Monoclinic Cs4LiAg3Ti2Te8 from first principles

Cs4LiAg3Ti2Te8 was derived from Cs2Li2TiTe4 (C222; itself a constructed crystal) by replacing 75% of the Li by Ag in an ordered pattern.

How was it computed?
ABINIT relaxed the cell in PBEsol, with JTH v2.0 PAW datasets, a 16 Ha cutoff and 0.02 eV Gaussian smearing. That geometry also served for the hybrid HSE06 (VASP). A copy was also relaxed with the machine-learned potential PET-MAD-S 1.6.

Computing times, on virtual CPUs of a shared Intel Xeon server
Method | k-points | One run
PBEsol (ABINIT) | 3×3×3 | 10 min on 8 CPUs
r2SCAN (VASP) | 3×3×3 | not given
HSE06 (VASP) | 2×2×2 | not given
PET-MAD-S 1.6 | n/a | under 1 s on 1 CPU
One run is the wall time to compute the 18-atom cell from scratch, at fixed geometry with those k-points, plus any analysis of its bands, orbitals and charges, which differs between methods.

Spin-orbit coupling is left out of the properties listed below, though the crystal holds Te.

Where are the atoms?
data_Cs4LiAg3Ti2Te8
_symmetry_space_group_name_H-M 'C2'
_symmetry_Int_Tables_number 5
_cell_length_a 12.859
_cell_length_b 13.06
_cell_length_c 8.107
_cell_angle_alpha 90
_cell_angle_beta 113.35
_cell_angle_gamma 90
loop_
_atom_site_label
_atom_site_fract_x
_atom_site_fract_y
_atom_site_fract_z
Ag1 0.2501 0.7501 0.0006
Ag2 0 0.5001 0
Li1 0 0 0
Ti1 0 0.7446 0
Ti2 0 0.2555 0
Te1 0.066 0.3683 0.7899
Te2 0.4383 0.3644 0.2052
Te3 0.1708 0.6319 0.2102
Te4 0.1644 0.1355 0.2049
Cs1 0 0.6208 0.5
Cs2 0 0.1206 0.5
Cs3 0.2504 0.3791 0.4954

What is known of its stability?
At 0 K, PET-MAD-S 1.6 finds no imaginary vibration in a supercell of 36 atoms.

What does the calculation predict?
Band gap (eV): PBEsol gives 1.08, HSE06 gives 1.73
Formation energy (eV/atom): PBEsol gives −0.778, PET-MAD-S 1.6 gives −0.983
Volume per atom (Å³): PBEsol gives 34.72, PET-MAD-S 1.6 gives 36.19
Bulk modulus (GPa): PET-MAD-S 1.6 gives 18

In PBEsol the gap is indirect; the valence edge is mainly Te p; the conduction edge is mainly Ti d and Cs d.